Relaxed structures from a DFT study of HfCl4 adsorbed on α-cristobalite SiO2(101) with 4.9 F per nm²

They can include metastable forms and reference structures, such as a clean host or a free molecule. Learned potentials proposed many of the starting structures, and made any amorphous part.

A slab (Cl4F8H8HfO56Si32), relaxed in r2SCAN+rVV10 with the first 40 atoms held:
109
Lattice="12.8567 0 0 -2.0524 12.6918 0 0 0 29" pbc="T T F"
H 7.08 2.814 5
H 3.353 5.987 5
H -0.375 9.16 5
H 8.755 12.333 5
H 1.73 0.184 5.474
H 10.859 3.357 5.474
H 7.132 6.53 5.474
H 3.405 9.703 5.474
O 5.86 1.102 6.332
O 2.133 4.275 6.332
O 11.262 7.448 6.332
O 7.535 10.621 6.332
Si 6.589 2.542 6.355
Si 2.862 5.715 6.355
Si -0.866 8.888 6.355
Si 8.264 12.061 6.355
Si 2.254 0.294 6.843
O 9.267 0.518 6.773
Si 11.383 3.467 6.843
O 5.539 3.691 6.773
Si 7.656 6.64 6.843
O 1.812 6.864 6.773
Si 3.929 9.813 6.843
O 10.941 10.037 6.773
O 0 2.816 6.898
O 9.129 5.989 6.898
O 5.402 9.162 6.898
O 1.675 12.335 6.898
Si 5.232 0.017 7.345
O 2.383 1.84 7.29
Si 1.505 3.19 7.345
O 11.512 5.013 7.29
Si 10.634 6.363 7.345
O 7.785 8.186 7.29
Si 6.907 9.536 7.345
O 4.058 11.358 7.29
O 7.806 2.577 7.414
O 4.078 5.75 7.414
O 0.351 8.923 7.414
O 9.48 12.096 7.414
Si 9.104 1.718 7.846
Si 5.376 4.891 7.847
Si 1.651 8.068 7.839
Si 10.778 11.237 7.847
O 10.407 2.674 7.866
O 6.68 5.846 7.865
O 2.954 9.021 7.865
O -0.775 12.192 7.865
O 5.259 0.641 8.835
O 1.529 3.821 8.834
O 10.664 6.987 8.837
O 6.939 10.162 8.835
O 8.903 1.121 9.329
O 5.176 4.298 9.333
O 1.454 7.471 9.32
O 10.579 10.643 9.333
Si 4.708 0.363 10.327
O 0.245 2.077 10.291
Si 0.979 3.514 10.319
O 9.342 5.268 10.291
Si 10.089 6.699 10.316
O 5.653 8.446 10.323
Si 6.39 9.884 10.326
O 1.916 11.618 10.324
O 3.665 1.52 10.74
O -0.087 4.652 10.75
O 9.058 7.86 10.739
O 5.343 11.04 10.737
Si 9.512 1.271 10.821
Si 5.778 4.444 10.829
Si 2.073 7.623 10.805
Si -1.667 10.783 10.825
O 10.981 0.609 10.89
O 7.245 3.773 10.904
O 3.538 6.96 10.877
O -0.195 10.126 10.886
O 9.656 2.827 11.232
O 5.933 5.996 11.246
O 2.205 9.169 11.244
Si 12.491 0.98 11.303
Si 8.755 4.156 11.301
Si 5.043 7.332 11.315
Si 1.31 10.503 11.317
O -1.529 12.335 11.252
O 5.925 0.402 11.385
O 2.183 3.559 11.386
O 11.299 6.707 11.389
O 7.606 9.925 11.386
O 8.529 0.5 11.833
Si 3.494 2.723 11.807
O 4.788 3.676 11.836
Si -0.225 5.899 11.755
O 1.073 6.828 11.782
Si 8.903 9.067 11.803
O 10.21 10.001 11.833
Si 5.177 12.245 11.8
F 12.534 1.579 12.755
F 8.819 4.741 12.759
F 5.069 7.903 12.777
F 1.345 11.072 12.779
F 3.289 2.128 13.24
F -0.377 5.333 13.241
F 8.692 8.478 13.237
F 4.971 11.658 13.236
Cl 2.5 5.427 14.435
Cl -0.377 8.149 14.445
Hf 0.577 6.267 15.444
Cl 11.943 4.67 16.183
Cl 1.405 7.14 17.397

A slab (Cl4F8H8HfO56Si32), relaxed in r2SCAN+rVV10 with the first 40 atoms held:
109
Lattice="12.8567 0 0 -2.0524 12.6918 0 0 0 29" pbc="T T F"
H 7.08 2.814 5
H 3.353 5.987 5
H -0.375 9.16 5
H 8.755 12.333 5
H 1.73 0.184 5.474
H 10.859 3.357 5.474
H 7.132 6.53 5.474
H 3.405 9.703 5.474
O 5.86 1.102 6.332
O 2.133 4.275 6.332
O 11.262 7.448 6.332
O 7.535 10.621 6.332
Si 6.589 2.542 6.355
Si 2.862 5.715 6.355
Si -0.866 8.888 6.355
Si 8.264 12.061 6.355
Si 2.254 0.294 6.843
O 9.267 0.518 6.773
Si 11.383 3.467 6.843
O 5.539 3.691 6.773
Si 7.656 6.64 6.843
O 1.812 6.864 6.773
Si 3.929 9.813 6.843
O 10.941 10.037 6.773
O 0 2.816 6.898
O 9.129 5.989 6.898
O 5.402 9.162 6.898
O 1.675 12.335 6.898
Si 5.232 0.017 7.345
O 2.383 1.84 7.29
Si 1.505 3.19 7.345
O 11.512 5.013 7.29
Si 10.634 6.363 7.345
O 7.785 8.186 7.29
Si 6.907 9.536 7.345
O 4.058 11.358 7.29
O 7.806 2.577 7.414
O 4.078 5.75 7.414
O 0.351 8.923 7.414
O 9.48 12.096 7.414
Si 9.104 1.718 7.845
Si 5.376 4.891 7.846
Si 1.649 8.065 7.843
Si 10.779 11.238 7.845
O 10.407 2.674 7.866
O 6.679 5.849 7.866
O 2.954 9.018 7.866
O -0.774 12.193 7.865
O 5.263 0.651 8.832
O 1.537 3.823 8.832
O 10.667 6.997 8.832
O 6.931 10.153 8.839
O 8.906 1.117 9.328
O 5.181 4.294 9.331
O 1.44 7.474 9.327
O 10.582 10.642 9.33
Si 4.713 0.373 10.323
O 0.244 2.112 10.315
Si 0.988 3.546 10.323
O 9.359 5.288 10.301
Si 10.109 6.719 10.32
Si 6.392 9.896 10.337
O 1.934 11.622 10.316
O 5.649 8.459 10.366
O 3.656 1.516 10.739
O -0.056 4.703 10.736
O 9.069 7.882 10.733
O 5.349 11.055 10.743
Si 9.524 1.278 10.815
Si 5.792 4.43 10.822
Si 2.05 7.626 10.815
Si -1.655 10.799 10.817
O 10.992 0.612 10.883
O 7.268 3.786 10.889
O 3.521 6.961 10.862
O -0.185 10.138 10.881
O 9.676 2.835 11.213
O 5.921 5.988 11.242
O 2.216 9.176 11.237
O -1.512 12.353 11.229
Si 12.499 0.992 11.304
Si 8.778 4.165 11.298
Si 5.023 7.313 11.297
Si 1.322 10.511 11.308
O 5.932 0.422 11.379
O 2.206 3.582 11.379
O 11.315 6.744 11.389
O 7.614 9.942 11.388
O 8.538 0.517 11.834
Si 3.501 2.725 11.803
O 4.82 3.643 11.829
Si -0.229 5.906 11.8
O 1.058 6.868 11.825
Si 8.918 9.088 11.797
O 10.222 10.026 11.832
Si 5.183 12.267 11.8
F 12.533 1.556 12.77
F 8.835 4.727 12.763
F 5.036 7.858 12.794
F 1.356 11.078 12.773
F 3.287 2.137 13.237
F -0.426 5.32 13.237
F 8.712 8.507 13.236
F 4.974 11.683 13.237
Cl 3.159 5.67 14.072
Cl 6.857 6.346 14.852
Hf 4.671 6.907 15.332
Cl 4.202 9.164 15.449
Cl 4.35 6.151 17.474

A slab (Cl4F8H8HfO56Si32), relaxed in r2SCAN+rVV10 with the first 40 atoms held:
109
Lattice="12.8567 0 0 -2.0524 12.6918 0 0 0 29" pbc="T T F"
H 7.08 2.814 5
H 3.353 5.987 5
H -0.375 9.16 5
H 8.755 12.333 5
H 1.73 0.184 5.474
H 10.859 3.357 5.474
H 7.132 6.53 5.474
H 3.405 9.703 5.474
O 5.86 1.102 6.332
O 2.133 4.275 6.332
O 11.262 7.448 6.332
O 7.535 10.621 6.332
Si 6.589 2.542 6.355
Si 2.862 5.715 6.355
Si -0.866 8.888 6.355
Si 8.264 12.061 6.355
Si 2.254 0.294 6.843
O 9.267 0.518 6.773
Si 11.383 3.467 6.843
O 5.539 3.691 6.773
Si 7.656 6.64 6.843
O 1.812 6.864 6.773
Si 3.929 9.813 6.843
O 10.941 10.037 6.773
O 0 2.816 6.898
O 9.129 5.989 6.898
O 5.402 9.162 6.898
O 1.675 12.335 6.898
Si 5.232 0.017 7.345
O 2.383 1.84 7.29
Si 1.505 3.19 7.345
O 11.512 5.013 7.29
Si 10.634 6.363 7.345
O 7.785 8.186 7.29
Si 6.907 9.536 7.345
O 4.058 11.358 7.29
O 7.806 2.577 7.414
O 4.078 5.75 7.414
O 0.351 8.923 7.414
O 9.48 12.096 7.414
Si 9.104 1.718 7.846
Si 5.376 4.891 7.847
Si 1.651 8.067 7.839
Si 10.778 11.237 7.847
O 10.407 2.674 7.866
O 6.68 5.846 7.865
O 2.954 9.021 7.865
O -0.775 12.192 7.865
O 5.259 0.641 8.835
O 1.53 3.821 8.834
O 10.663 6.989 8.836
O 6.939 10.162 8.835
O 8.903 1.121 9.33
O 5.177 4.298 9.333
O 1.453 7.472 9.322
O 10.579 10.643 9.333
Si 4.708 0.364 10.327
O 0.245 2.078 10.292
Si 0.979 3.515 10.318
O 9.343 5.269 10.292
Si 10.089 6.701 10.315
O 5.652 8.447 10.323
Si 6.389 9.885 10.326
O 1.917 11.619 10.325
O 3.665 1.522 10.74
O -0.087 4.654 10.747
O 9.057 7.861 10.739
O 5.343 11.041 10.736
Si 9.511 1.272 10.821
Si 5.778 4.445 10.829
Si 2.072 7.623 10.806
Si -1.667 10.784 10.825
O 10.981 0.61 10.89
O 7.245 3.775 10.904
O 3.538 6.961 10.878
O -0.196 10.127 10.886
O 9.656 2.828 11.232
O 5.933 5.998 11.245
O 2.204 9.169 11.245
Si 12.491 0.981 11.303
Si 8.756 4.157 11.302
Si 5.043 7.333 11.314
Si 1.309 10.504 11.317
O -1.529 12.335 11.252
O 5.925 0.403 11.385
O 2.183 3.561 11.386
O 11.301 6.712 11.386
O 7.605 9.926 11.386
O 8.529 0.501 11.834
Si 3.494 2.724 11.807
O 4.788 3.677 11.836
Si -0.226 5.9 11.753
O 1.074 6.826 11.785
Si 8.902 9.068 11.803
O 10.21 10.002 11.833
Si 5.177 12.247 11.799
F 12.534 1.58 12.756
F 8.819 4.742 12.759
F 5.07 7.903 12.777
F 1.343 11.072 12.78
F 3.289 2.13 13.24
F -0.387 5.33 13.236
F 8.691 8.479 13.237
F 4.97 11.659 13.235
Cl -0.412 8.144 14.442
Cl 2.453 5.418 14.484
Hf 0.508 6.252 15.454
Cl 11.851 4.657 16.151
Cl 1.29 7.112 17.433
